Relaxed structures from a DFT study of CO on Se's site in free-standing monolayer 2H-MoSe2

They can include metastable forms and reference structures, such as a clean host or a free molecule. Learned potentials proposed many of the starting structures, and made any amorphous part.

A slab (CMo36OSe71, charge +2), relaxed in r2SCAN+rVV10:
109
Lattice="19.822 0 0 -9.911 17.1663 0 0 0 19" pbc="T T F"
Se -0.019 1.896 7.32
Se 16.519 1.942 7.329
Se -1.675 4.759 7.344
Se -8.279 16.197 7.345
Se 8.291 16.196 7.329
Se 3.281 1.91 7.39
Se 6.61 1.906 7.374
Se 9.911 1.911 7.374
Se 13.215 1.917 7.365
Se 1.643 4.747 7.39
Se 4.952 4.766 7.378
Se 8.26 4.771 7.372
Se 11.561 4.772 7.372
Se 14.86 4.777 7.373
Se -3.31 7.628 7.379
Se -0.007 7.622 7.384
Se 3.304 7.631 7.375
Se 6.611 7.628 7.372
Se 9.912 7.629 7.374
Se 13.211 7.632 7.376
Se -4.958 10.488 7.38
Se -1.655 10.487 7.377
Se 1.652 10.488 7.373
Se 4.959 10.488 7.374
Se 8.262 10.485 7.371
Se 11.564 10.485 7.376
Se -6.611 13.345 7.379
Se -3.307 13.349 7.377
Se 6.616 13.346 7.365
Se 9.915 13.341 7.372
Se 0.001 13.351 7.375
Se 3.311 13.353 7.368
Se -4.964 16.209 7.383
Se -1.653 16.213 7.373
Se 1.658 16.217 7.368
Se 4.976 16.224 7.367
Mo 0.002 0.008 8.978
Mo 3.269 0.013 9.024
Mo 6.605 0.002 9.034
Mo 9.914 0.001 9.029
Mo 13.227 0.011 9.022
Mo 16.579 0.034 8.995
Mo -1.644 2.859 8.977
Mo 4.953 2.854 9.036
Mo 8.257 2.867 9.032
Mo 11.566 2.866 9.031
Mo 14.876 2.863 9.025
Mo -0.005 5.684 9.025
Mo 3.297 5.723 9.036
Mo 6.606 5.721 9.034
Mo 9.91 5.722 9.034
Mo 13.21 5.724 9.034
Mo 16.519 5.713 9.037
Mo -1.66 8.579 9.039
Mo 1.653 8.579 9.034
Mo 4.96 8.577 9.033
Mo 8.26 8.582 9.034
Mo 11.56 8.581 9.037
Mo 14.862 8.58 9.039
Mo -3.305 11.443 9.037
Mo 0.001 11.44 9.033
Mo 3.307 11.445 9.03
Mo 6.614 11.443 9.031
Mo 9.911 11.438 9.034
Mo 13.21 11.441 9.038
Mo -4.963 14.3 9.038
Mo -1.655 14.307 9.032
Mo 1.66 14.309 9.027
Mo 4.971 14.309 9.021
Mo 8.266 14.312 9.025
Mo 11.556 14.309 9.036
Mo 1.55 2.802 9.074
C 0.432 2.152 10.637
Se 3.314 1.898 10.697
Se 6.613 1.904 10.695
Se 9.914 1.909 10.688
Se 13.222 1.908 10.686
Se 16.564 1.919 10.657
Se -1.65 4.731 10.675
Se 1.65 4.781 10.697
Se 4.958 4.769 10.695
Se 8.26 4.77 10.694
Se 11.561 4.768 10.695
Se 14.859 4.766 10.69
Se -3.307 7.626 10.696
Se -0.007 7.611 10.686
Se 3.305 7.635 10.695
Se 6.61 7.628 10.694
Se 9.91 7.628 10.695
Se 13.211 7.628 10.698
Se -4.957 10.489 10.697
Se -1.651 10.49 10.695
Se 1.654 10.491 10.691
Se 4.959 10.491 10.688
Se 8.258 10.488 10.694
Se 11.56 10.487 10.698
Se -6.612 13.35 10.695
Se 9.906 13.345 10.69
Se -3.303 13.352 10.695
Se 0.006 13.354 10.686
Se 3.315 13.361 10.684
Se 6.612 13.356 10.685
Se -8.29 16.231 10.675
Se -4.974 16.215 10.685
Se -1.65 16.213 10.691
Se 1.666 16.217 10.684
Se 4.998 16.237 10.661
Se 8.292 16.244 10.657
O 0.002 1.902 11.68

A slab (CMo36OSe71, charge +2), relaxed in r2SCAN+rVV10:
109
Lattice="19.822 0 0 -9.911 17.1663 0 0 0 19" pbc="T T F"
Se -0.039 1.884 7.808
Se 3.349 1.872 7.759
Se 6.631 1.901 7.787
Se 9.921 1.907 7.795
Se 13.216 1.912 7.809
Se 16.522 1.923 7.836
Se 1.645 4.824 7.759
Se 4.974 4.778 7.775
Se 8.279 4.775 7.786
Se 11.577 4.777 7.809
Se 14.878 4.775 7.839
Se -3.307 7.61 7.85
Se -0.016 7.632 7.825
Se 6.624 7.642 7.786
Se 9.927 7.638 7.806
Se 13.222 7.632 7.83
Se 3.311 7.652 7.787
Se -4.961 10.486 7.841
Se -1.665 10.481 7.832
Se 1.644 10.491 7.807
Se 4.961 10.498 7.795
Se 8.275 10.497 7.809
Se 11.57 10.494 7.83
Se -3.317 13.344 7.832
Se -0.01 13.345 7.813
Se 6.612 13.349 7.809
Se -6.625 13.357 7.85
Se 3.302 13.351 7.803
Se 9.923 13.357 7.839
Se -4.96 16.196 7.825
Se -1.654 16.204 7.807
Se 1.651 16.21 7.803
Se 4.957 16.213 7.807
Se 8.275 16.207 7.836
Se -1.662 4.723 7.872
Se -8.302 16.225 7.872
Mo 1.726 2.903 9.412
Mo 4.975 2.865 9.434
Mo 8.269 2.868 9.447
Mo 3.318 5.736 9.434
Mo 6.621 5.729 9.438
Mo 4.967 8.587 9.447
Mo 3.303 0.015 9.477
Mo 6.609 0.004 9.464
Mo 9.91 0.002 9.459
Mo 13.213 0 9.465
Mo 19.766 0.012 9.543
Mo 18.154 2.805 9.543
Mo 11.561 2.865 9.463
Mo 14.845 2.862 9.491
Mo 0.014 5.712 9.477
Mo 9.917 5.727 9.459
Mo 13.216 5.723 9.488
Mo 16.523 5.706 9.523
Mo -1.655 8.575 9.496
Mo 1.658 8.581 9.464
Mo 8.267 8.585 9.459
Mo 11.565 8.584 9.483
Mo 14.865 8.577 9.501
Mo -3.309 11.44 9.495
Mo -0.002 11.439 9.476
Mo 3.306 11.441 9.459
Mo 6.611 11.439 9.463
Mo 9.914 11.444 9.488
Mo 13.209 11.444 9.501
Mo -4.964 14.305 9.496
Mo -1.657 14.305 9.476
Mo 1.65 14.303 9.463
Mo 4.956 14.302 9.465
Mo 8.251 14.285 9.491
Mo 11.552 14.316 9.523
Mo 6.606 17.165 9.475
C 0.418 2.148 10.577
Se 3.353 1.927 11.112
Se 6.622 1.921 11.108
Se 9.906 1.911 11.116
Se 13.183 1.898 11.133
Se 16.447 1.89 11.149
Se 1.695 4.8 11.112
Se 4.976 4.779 11.092
Se 8.261 4.773 11.108
Se 11.552 4.767 11.13
Se 0.015 7.628 11.137
Se 3.324 7.633 11.108
Se 6.613 7.627 11.108
Se 9.906 7.626 11.128
Se -1.647 10.491 11.148
Se 1.66 10.488 11.125
Se 4.957 10.483 11.116
Se 8.253 10.48 11.13
Se 3.3 13.347 11.12
Se 6.585 13.328 11.133
Se -3.3 13.354 11.148
Se 0.002 13.352 11.129
Se -4.948 16.225 11.137
Se -1.65 16.219 11.125
Se 1.646 16.211 11.12
Se 4.944 16.205 11.129
Se 8.209 16.158 11.149
O -0.455 1.643 11.241
Se -1.626 4.743 11.163
Se 14.846 4.763 11.163
Se -3.304 7.629 11.164
Se 13.206 7.627 11.152
Se -4.957 10.488 11.158
Se 11.557 10.483 11.152
Se 9.897 13.335 11.163
Se -6.607 13.35 11.164
Se -8.267 16.246 11.163

A slab (CMo36OSe71, net moment 2 μB), relaxed in r2SCAN+rVV10:
109
Lattice="19.822 0 0 -9.911 17.1663 0 0 0 19" pbc="T T F"
Se 0 1.907 7.404
Se 3.309 1.908 7.484
Se 6.608 1.909 7.528
Se 9.912 1.908 7.536
Se 13.215 1.909 7.528
Se 16.514 1.908 7.484
Se -1.654 4.772 7.484
Se 1.656 4.772 7.484
Se 4.957 4.769 7.521
Se 8.261 4.769 7.536
Se 11.563 4.768 7.536
Se 14.866 4.769 7.521
Se -3.305 7.628 7.528
Se 0.001 7.632 7.519
Se 3.306 7.628 7.528
Se 6.609 7.629 7.536
Se 9.912 7.629 7.539
Se 13.214 7.629 7.536
Se -4.956 10.489 7.536
Se -1.652 10.49 7.533
Se 1.653 10.49 7.533
Se 4.957 10.489 7.536
Se 8.26 10.489 7.536
Se 11.563 10.489 7.536
Se -6.609 13.35 7.527
Se 6.61 13.35 7.528
Se 9.912 13.35 7.52
Se -3.303 13.35 7.533
Se 0.001 13.351 7.535
Se 3.304 13.35 7.533
Se -8.257 16.208 7.484
Se -4.952 16.21 7.518
Se -1.65 16.213 7.533
Se 1.652 16.213 7.533
Se 4.953 16.21 7.519
Se 8.258 16.207 7.484
Mo 0 0.045 9.108
Mo -1.612 2.838 9.108
Mo 1.612 2.838 9.108
Mo 3.288 0.009 9.153
Mo 6.601 0.002 9.183
Mo 9.912 0 9.191
Mo 13.222 0.002 9.183
Mo 16.535 0.009 9.154
Mo 4.938 2.86 9.171
Mo 8.255 2.861 9.191
Mo 11.568 2.861 9.191
Mo 14.885 2.86 9.172
Mo -3.294 5.706 9.172
Mo 0.001 5.703 9.154
Mo 3.295 5.706 9.172
Mo 6.603 5.719 9.189
Mo 9.912 5.721 9.196
Mo 13.22 5.719 9.189
Mo -4.953 8.579 9.191
Mo -1.65 8.576 9.183
Mo 1.651 8.576 9.183
Mo 4.954 8.579 9.191
Mo 8.26 8.583 9.195
Mo 11.564 8.583 9.196
Mo -6.609 11.448 9.191
Mo -3.304 11.443 9.191
Mo 0.001 11.442 9.191
Mo 3.305 11.443 9.191
Mo 6.61 11.447 9.191
Mo 9.912 11.449 9.189
Mo -8.267 14.32 9.171
Mo -4.96 14.309 9.183
Mo -1.653 14.306 9.19
Mo 1.654 14.306 9.191
Mo 4.961 14.309 9.183
Mo 8.268 14.32 9.171
C 0 1.907 10.4
Se 3.244 1.911 10.805
Se 6.587 1.909 10.838
Se 9.912 1.908 10.848
Se 13.236 1.909 10.839
Se 16.578 1.911 10.805
Se -1.625 4.714 10.805
Se 1.626 4.714 10.805
Se 4.94 4.759 10.837
Se 8.254 4.766 10.849
Se 11.569 4.766 10.849
Se 14.883 4.759 10.837
Se -3.294 7.61 10.839
Se 0.001 7.602 10.829
Se 3.296 7.61 10.838
Se 6.604 7.625 10.849
Se 13.22 7.625 10.85
Se -4.956 10.49 10.848
Se -1.651 10.482 10.845
Se 1.652 10.482 10.845
Se 4.957 10.49 10.848
Se 8.261 10.496 10.849
Se 11.562 10.496 10.849
Se -6.619 13.368 10.838
Se -3.31 13.356 10.845
Se 0.001 13.351 10.847
Se 3.311 13.355 10.845
Se 6.62 13.368 10.838
Se 9.912 13.369 10.837
Se -4.979 16.226 10.829
Se -1.658 16.216 10.845
Se 1.659 16.216 10.845
Se 4.98 16.226 10.829
Se -8.292 16.262 10.805
Se 8.293 16.261 10.805
Se 9.912 7.629 10.853
O -0.002 1.907 11.596

A slab (CMo36OSe71), relaxed in r2SCAN+rVV10:
109
Lattice="19.822 0 0 -9.911 17.1663 0 0 0 19" pbc="T T F"
Se -0.026 1.922 7.589
Se 3.332 1.89 7.638
Se -8.231 16.196 7.639
Se 6.618 1.905 7.697
Se 9.916 1.907 7.718
Se 13.218 1.907 7.727
Se 1.641 4.79 7.667
Se 4.953 4.773 7.698
Se 8.26 4.77 7.714
Se 11.565 4.77 7.725
Se 14.872 4.765 7.729
Se -3.302 7.627 7.727
Se -0.002 7.633 7.716
Se 3.304 7.63 7.715
Se 6.606 7.632 7.717
Se 9.909 7.63 7.721
Se 13.214 7.627 7.725
Se -4.953 10.487 7.718
Se -1.647 10.487 7.721
Se 1.656 10.489 7.72
Se 4.957 10.489 7.722
Se 8.256 10.491 7.717
Se 11.562 10.489 7.714
Se -6.6 13.343 7.697
Se -3.293 13.343 7.709
Se 0.008 13.347 7.719
Se 3.307 13.348 7.72
Se 6.607 13.351 7.715
Se 9.906 13.352 7.698
Se -4.933 16.199 7.682
Se -1.639 16.208 7.709
Se 1.657 16.21 7.721
Se 4.951 16.212 7.716
Se 8.235 16.211 7.668
Se 16.541 1.928 7.751
Se -1.658 4.738 7.751
Mo 0.015 0.026 9.26
Mo 1.637 2.835 9.26
Mo 4.947 2.853 9.335
Mo -8.257 14.317 9.336
Mo -6.602 17.163 9.312
Mo 9.914 -0.001 9.374
Mo -1.589 2.824 9.427
Mo 8.256 2.859 9.367
Mo 11.562 2.861 9.38
Mo 14.861 2.86 9.391
Mo -3.306 5.728 9.391
Mo 0.006 5.717 9.365
Mo 3.288 5.705 9.354
Mo 6.602 5.719 9.366
Mo 9.908 5.723 9.377
Mo 13.217 5.721 9.385
Mo -4.956 8.584 9.38
Mo -1.648 8.582 9.38
Mo 1.653 8.579 9.374
Mo 4.953 8.578 9.376
Mo 8.257 8.584 9.376
Mo 11.561 8.585 9.377
Mo -6.608 11.448 9.368
Mo -3.301 11.443 9.374
Mo 0.004 11.441 9.378
Mo 3.307 11.442 9.379
Mo 6.61 11.448 9.376
Mo 9.911 11.451 9.366
Mo -4.952 14.304 9.354
Mo -1.648 14.303 9.37
Mo 1.656 14.303 9.378
Mo 4.96 14.306 9.374
Mo 8.266 14.328 9.354
Mo -3.301 17.164 9.354
Mo 3.307 17.164 9.38
Mo 6.614 17.163 9.365
C 0.178 1.805 10.43
Se 3.255 1.901 10.967
Se 6.587 1.904 11.011
Se 9.902 1.906 11.031
Se 13.205 1.901 11.042
Se 16.505 1.888 11.021
Se 1.628 4.688 10.993
Se 4.94 4.749 11.008
Se -1.642 4.789 11.021
Se 8.249 4.764 11.027
Se 11.558 4.769 11.038
Se -3.303 7.641 11.042
Se 0.008 7.62 11.032
Se 3.298 7.604 11.025
Se 6.603 7.622 11.031
Se 9.908 7.631 11.034
Se 13.211 7.634 11.038
Se -4.959 10.499 11.031
Se -1.65 10.492 11.035
Se 1.656 10.485 11.034
Se 4.96 10.488 11.034
Se 8.263 10.497 11.031
Se 11.561 10.501 11.027
Se -6.615 13.371 11.011
Se -3.308 13.357 11.024
Se 0.001 13.351 11.033
Se 3.31 13.351 11.034
Se 6.627 13.369 11.025
Se 9.92 13.375 11.008
Se -4.97 16.221 10.998
Se -1.658 16.213 11.024
Se 1.652 16.21 11.035
Se 4.968 16.21 11.032
Se -8.278 16.258 10.968
Se 8.317 16.273 10.993
Se 14.866 4.768 11.051
O -0.477 2.182 11.411

A slab (CMo36OSe71), relaxed in r2SCAN+rVV10:
109
Lattice="19.822 0 0 -9.911 17.1663 0 0 0 19" pbc="T T F"
Se -0.006 1.904 7.386
Se 16.513 1.919 7.445
Se 8.266 16.2 7.444
Se 3.323 1.888 7.459
Se 6.612 1.905 7.506
Se 9.914 1.908 7.514
Se 13.218 1.914 7.507
Se -1.654 4.739 7.503
Se 1.645 4.793 7.46
Se 4.962 4.771 7.49
Se 8.266 4.769 7.512
Se 11.567 4.771 7.518
Se 14.87 4.768 7.511
Se -3.303 7.625 7.519
Se -0.007 7.628 7.509
Se 3.304 7.634 7.506
Se 6.612 7.634 7.512
Se 9.917 7.632 7.522
Se 13.218 7.63 7.528
Se -4.957 10.489 7.53
Se -1.656 10.486 7.525
Se 1.648 10.488 7.515
Se 4.958 10.492 7.514
Se 8.263 10.491 7.518
Se 11.565 10.492 7.527
Se -3.309 13.348 7.525
Se -0.005 13.348 7.518
Se 3.3 13.346 7.507
Se 6.615 13.349 7.507
Se -6.61 13.353 7.518
Se 9.913 13.353 7.511
Se -8.283 16.224 7.501
Se -4.959 16.206 7.508
Se -1.655 16.209 7.515
Se 1.647 16.211 7.507
Se 4.949 16.208 7.489
Mo 3.295 0.022 9.145
Mo 16.546 0.015 9.114
Mo 19.726 0.067 9.097
Mo 18.181 2.744 9.1
Mo 1.63 2.847 9.083
Mo 4.943 2.866 9.144
Mo 0.015 5.702 9.146
Mo 3.302 5.707 9.145
Mo 6.6 0 9.166
Mo 9.911 -0.001 9.169
Mo 13.218 0.002 9.155
Mo 8.259 2.861 9.167
Mo 11.569 2.861 9.17
Mo 14.894 2.851 9.158
Mo 6.606 5.721 9.162
Mo 9.914 5.722 9.176
Mo 13.22 5.715 9.177
Mo 16.523 5.707 9.162
Mo -4.95 8.577 9.185
Mo -1.651 8.571 9.177
Mo 1.649 8.576 9.167
Mo 4.956 8.582 9.167
Mo 8.261 8.584 9.176
Mo 11.565 8.583 9.183
Mo -3.305 11.442 9.184
Mo 0 11.441 9.176
Mo 3.304 11.443 9.169
Mo 6.611 11.448 9.17
Mo -6.609 11.451 9.185
Mo 9.908 11.451 9.177
Mo -4.965 14.31 9.177
Mo -1.654 14.306 9.176
Mo 1.653 14.305 9.167
Mo 4.959 14.306 9.155
Mo 8.264 14.333 9.158
Mo 11.553 14.316 9.162
C 0.223 2.032 10.433
Se 3.262 1.926 10.79
Se 6.589 1.913 10.814
Se 9.912 1.907 10.825
Se 13.235 1.902 10.816
Se 16.574 1.877 10.811
Se -1.628 4.68 10.769
Se 1.647 4.721 10.79
Se 4.947 4.762 10.81
Se 8.254 4.766 10.825
Se 11.567 4.763 10.833
Se 14.884 4.753 10.825
Se -3.293 7.606 10.836
Se 0.004 7.599 10.821
Se 3.3 7.609 10.814
Se 6.603 7.625 10.825
Se 9.91 7.628 10.836
Se 13.219 7.622 10.838
Se -4.957 10.489 10.841
Se -1.649 10.482 10.835
Se 1.654 10.482 10.828
Se 4.956 10.49 10.825
Se 8.257 10.495 10.833
Se 11.559 10.497 10.838
Se -6.622 13.372 10.835
Se -3.309 13.357 10.835
Se 0.003 13.353 10.83
Se 3.31 13.356 10.82
Se 6.614 13.37 10.816
Se 9.907 13.373 10.824
Se -4.979 16.23 10.82
Se -1.657 16.218 10.828
Se 1.66 16.215 10.82
Se 4.981 16.227 10.791
Se -8.324 16.277 10.768
Se 8.262 16.275 10.81
O 0.086 1.963 11.614

A slab (CMo36OSe71, charge +1, net moment 1 μB), relaxed in r2SCAN+rVV10:
109
Lattice="19.822 0 0 -9.911 17.1663 0 0 0 19" pbc="T T F"
Se -0.023 1.921 7.571
Se 3.323 1.905 7.595
Se 6.616 1.912 7.65
Se 1.647 4.773 7.638
Se -6.606 13.342 7.649
Se -8.246 16.197 7.594
Se -4.944 16.206 7.639
Se 8.252 16.214 7.637
Se 9.916 1.911 7.666
Se 13.221 1.911 7.681
Se 16.544 1.931 7.71
Se -1.659 4.735 7.711
Se 4.956 4.775 7.654
Se 8.262 4.773 7.665
Se 11.565 4.772 7.676
Se 14.869 4.768 7.682
Se -3.303 7.622 7.681
Se 0 7.625 7.67
Se 3.306 7.626 7.668
Se 6.607 7.632 7.669
Se 9.909 7.631 7.67
Se 13.213 7.626 7.676
Se -4.956 10.485 7.666
Se -1.648 10.484 7.669
Se 1.657 10.485 7.67
Se 4.959 10.488 7.672
Se 8.257 10.489 7.668
Se 11.56 10.486 7.664
Se -3.297 13.344 7.656
Se 0.007 13.348 7.665
Se 3.311 13.349 7.67
Se 9.906 13.348 7.654
Se 6.611 13.351 7.668
Se -1.642 16.211 7.656
Se 1.659 16.213 7.669
Se 4.959 16.214 7.67
Mo 0.034 0.025 9.239
Mo 1.646 2.818 9.24
Mo 3.287 0.01 9.267
Mo 6.608 0.002 9.304
Mo 9.913 0.001 9.321
Mo 13.22 -0.001 9.331
Mo 16.53 0.001 9.326
Mo 4.943 2.858 9.296
Mo 8.257 2.863 9.318
Mo 11.561 2.864 9.332
Mo 14.863 2.869 9.349
Mo 0.005 5.711 9.327
Mo 3.293 5.705 9.315
Mo 6.605 5.72 9.321
Mo 9.909 5.725 9.329
Mo 13.216 5.722 9.339
Mo 16.51 5.721 9.35
Mo -1.647 8.579 9.332
Mo 1.655 8.574 9.327
Mo 4.956 8.579 9.329
Mo 8.259 8.584 9.329
Mo 11.56 8.584 9.329
Mo 14.863 8.584 9.332
Mo -3.303 11.442 9.322
Mo 0.004 11.441 9.325
Mo 3.308 11.442 9.328
Mo 6.611 11.446 9.329
Mo 9.912 11.447 9.32
Mo 13.212 11.446 9.319
Mo -8.262 14.318 9.296
Mo -4.956 14.304 9.304
Mo -1.651 14.305 9.316
Mo 1.656 14.304 9.325
Mo 4.965 14.307 9.327
Mo 8.268 14.323 9.314
Mo -1.597 2.829 9.395
C 0.14 1.815 10.451
Se 3.268 1.899 10.94
Se -8.269 16.248 10.94
Se -4.976 16.225 10.945
Se 6.592 1.905 10.963
Se 9.902 1.907 10.982
Se 13.201 1.902 10.993
Se 16.495 1.884 10.987
Se 1.638 4.697 10.955
Se -1.644 4.8 10.988
Se 4.949 4.754 10.969
Se 8.253 4.766 10.982
Se 11.555 4.77 10.992
Se 14.859 4.773 11.013
Se -3.306 7.644 10.994
Se 0.009 7.622 10.988
Se 3.303 7.609 10.982
Se 6.606 7.624 10.985
Se 9.908 7.632 10.989
Se 13.21 7.636 10.992
Se -4.959 10.499 10.982
Se -1.65 10.493 10.984
Se 1.655 10.486 10.984
Se 4.959 10.489 10.987
Se 8.263 10.495 10.985
Se 11.562 10.498 10.982
Se -6.612 13.366 10.963
Se -3.308 13.358 10.971
Se -0.001 13.353 10.979
Se 3.309 13.351 10.984
Se 6.624 13.362 10.981
Se 9.92 13.365 10.968
Se -1.659 16.214 10.971
Se 1.651 16.21 10.983
Se 4.966 16.209 10.987
Se 8.313 16.26 10.954
O -0.479 2.182 11.429

A slab (CMo36OSe71, charge +1, net moment 1 μB), relaxed in r2SCAN+rVV10:
109
Lattice="19.822 0 0 -9.911 17.1663 0 0 0 19" pbc="T T F"
Se -0.01 1.919 7.405
Se 1.662 4.762 7.445
Se 8.266 16.209 7.446
Se 3.3 1.913 7.462
Se 6.607 1.91 7.489
Se 9.912 1.911 7.494
Se 13.217 1.915 7.491
Se 16.523 1.933 7.459
Se -1.672 4.756 7.455
Se 4.96 4.77 7.482
Se 8.261 4.77 7.493
Se 11.561 4.771 7.495
Se 14.862 4.771 7.489
Se -3.309 7.625 7.489
Se -0.001 7.619 7.484
Se 3.309 7.625 7.485
Se 6.611 7.63 7.49
Se 9.912 7.629 7.494
Se 13.212 7.63 7.494
Se -4.957 10.489 7.492
Se -1.652 10.487 7.488
Se 1.655 10.488 7.486
Se 4.959 10.489 7.49
Se 8.26 10.487 7.489
Se 11.563 10.488 7.491
Se 6.612 13.35 7.484
Se 9.912 13.348 7.479
Se -6.608 13.351 7.485
Se -3.304 13.352 7.49
Se 0.002 13.352 7.49
Se 3.308 13.352 7.486
Se -8.258 16.216 7.458
Se -4.954 16.214 7.483
Se -1.651 16.215 7.491
Se 1.656 16.217 7.49
Se 4.963 16.22 7.485
Mo -0.012 0.045 9.096
Mo 3.286 0.008 9.123
Mo 6.601 0.004 9.146
Mo 9.913 0.002 9.149
Mo 13.224 0.007 9.145
Mo 16.561 0.018 9.119
Mo -1.626 2.855 9.098
Mo 1.609 2.858 9.096
Mo 4.945 2.866 9.138
Mo 14.88 2.865 9.146
Mo -3.298 5.711 9.145
Mo 0.003 5.675 9.118
Mo 3.292 5.704 9.136
Mo 6.605 5.723 9.148
Mo -1.653 8.573 9.143
Mo 1.655 8.574 9.14
Mo 4.957 8.578 9.147
Mo -6.61 11.447 9.148
Mo -3.304 11.443 9.147
Mo 0.002 11.439 9.145
Mo 3.306 11.443 9.145
Mo 6.613 11.446 9.146
Mo 9.909 11.447 9.145
Mo -4.961 14.31 9.144
Mo -1.652 14.306 9.147
Mo 1.658 14.307 9.145
Mo 4.965 14.309 9.14
Mo 8.27 14.324 9.133
Mo 11.554 14.314 9.134
Mo 8.256 2.863 9.151
Mo 11.566 2.864 9.152
Mo 9.911 5.724 9.154
Mo 13.216 5.723 9.153
Mo 8.26 8.583 9.151
Mo 11.562 8.584 9.152
Mo 14.866 8.581 9.15
C 0.15 1.749 10.442
Se 3.263 1.918 10.776
Se 6.594 1.91 10.803
Se 9.91 1.908 10.809
Se 13.224 1.908 10.805
Se 16.565 1.913 10.775
Se -1.632 4.732 10.779
Se 1.632 4.726 10.788
Se 4.948 4.766 10.801
Se 8.255 4.769 10.809
Se 11.563 4.769 10.812
Se 14.87 4.768 10.808
Se -3.299 7.623 10.803
Se 0.001 7.595 10.784
Se 3.299 7.615 10.798
Se 6.606 7.629 10.808
Se 9.91 7.631 10.812
Se 13.215 7.631 10.811
Se -4.957 10.493 10.806
Se -1.649 10.483 10.802
Se 1.653 10.482 10.8
Se 4.958 10.49 10.803
Se 8.26 10.494 10.807
Se 11.561 10.495 10.807
Se 0.004 13.35 10.802
Se -6.616 13.362 10.8
Se -3.307 13.354 10.803
Se 3.312 13.355 10.801
Se 6.619 13.364 10.797
Se 9.911 13.36 10.797
Se -8.286 16.238 10.778
Se -4.975 16.224 10.796
Se -1.655 16.215 10.805
Se 1.661 16.214 10.803
Se 4.987 16.23 10.786
Se 8.289 16.248 10.787
O -0.02 1.933 11.595

A slab (CMo36OSe71, charge +1, net moment 1 μB), relaxed in HSE06:
109
Lattice="19.6876 0 0 -9.8438 17.05 0 0 0 19" pbc="T T F"
Se -0.025 1.909 7.582
Se 3.297 1.892 7.593
Se 6.569 1.899 7.641
Se 1.637 4.738 7.637
Se 4.922 4.741 7.646
Se -6.563 13.253 7.641
Se -3.276 13.254 7.646
Se 9.839 13.258 7.646
Se -8.193 16.089 7.592
Se -4.912 16.097 7.63
Se -1.632 16.102 7.646
Se 8.199 16.105 7.637
Se 9.848 1.897 7.656
Se 13.131 1.898 7.671
Se 16.432 1.918 7.705
Se -1.648 4.702 7.705
Se 8.205 4.74 7.654
Se 11.486 4.739 7.665
Se 14.768 4.734 7.672
Se -3.282 7.57 7.671
Se 0.001 7.573 7.661
Se 3.283 7.574 7.658
Se 6.563 7.579 7.658
Se 9.842 7.578 7.659
Se 13.123 7.574 7.665
Se -4.923 10.414 7.655
Se -1.638 10.413 7.659
Se 1.646 10.415 7.659
Se 4.926 10.417 7.661
Se 8.202 10.418 7.658
Se 11.482 10.415 7.654
Se 0.007 13.257 7.654
Se 3.288 13.259 7.66
Se 6.567 13.261 7.658
Se 1.648 16.103 7.659
Se 4.926 16.105 7.661
Mo 0.037 0.024 9.235
Mo 1.638 2.797 9.235
Mo 3.266 0.008 9.256
Mo 6.562 0.002 9.288
Mo 9.845 0.001 9.304
Mo 13.131 -0.001 9.315
Mo 16.415 0.001 9.314
Mo 4.91 2.837 9.283
Mo 8.2 2.843 9.302
Mo 11.482 2.844 9.314
Mo 14.761 2.85 9.334
Mo 0.003 5.675 9.314
Mo 3.274 5.668 9.3
Mo 6.56 5.681 9.304
Mo 9.842 5.685 9.311
Mo 13.126 5.683 9.322
Mo 16.397 5.683 9.333
Mo -1.637 8.52 9.314
Mo 1.644 8.517 9.31
Mo 4.922 8.52 9.311
Mo 8.203 8.525 9.31
Mo 11.481 8.526 9.311
Mo 14.762 8.526 9.313
Mo -3.281 11.365 9.304
Mo 0.003 11.364 9.307
Mo 3.286 11.364 9.31
Mo 6.567 11.369 9.311
Mo 9.845 11.37 9.304
Mo 13.122 11.368 9.301
Mo -8.205 14.22 9.283
Mo -4.924 14.207 9.288
Mo -1.64 14.208 9.299
Mo 1.645 14.207 9.307
Mo 4.93 14.209 9.31
Mo 8.213 14.222 9.3
Mo -1.592 2.814 9.387
C 0.142 1.806 10.461
Se 3.252 1.883 10.924
Se 6.55 1.892 10.941
Se 1.631 4.674 10.934
Se 4.917 4.723 10.948
Se -6.567 13.273 10.941
Se -3.286 13.266 10.947
Se 9.853 13.271 10.947
Se -8.207 16.132 10.924
Se -4.939 16.112 10.924
Se -1.648 16.104 10.947
Se 8.252 16.142 10.934
Se 9.835 1.893 10.957
Se 13.109 1.89 10.97
Se 16.374 1.87 10.969
Se 8.197 4.734 10.957
Se 11.476 4.738 10.966
Se 14.755 4.742 10.99
Se -1.636 4.777 10.969
Se -3.285 7.594 10.969
Se 0.009 7.576 10.965
Se 3.281 7.561 10.958
Se 6.562 7.573 10.96
Se 9.841 7.579 10.963
Se 13.12 7.584 10.966
Se -4.926 10.428 10.957
Se -1.64 10.422 10.959
Se 1.644 10.416 10.959
Se 4.926 10.417 10.962
Se 8.207 10.422 10.96
Se 11.484 10.426 10.957
Se -0.001 13.262 10.955
Se 3.285 13.26 10.959
Se 6.577 13.27 10.958
Se 1.639 16.1 10.959
Se 4.928 16.096 10.966
O -0.482 2.174 11.418
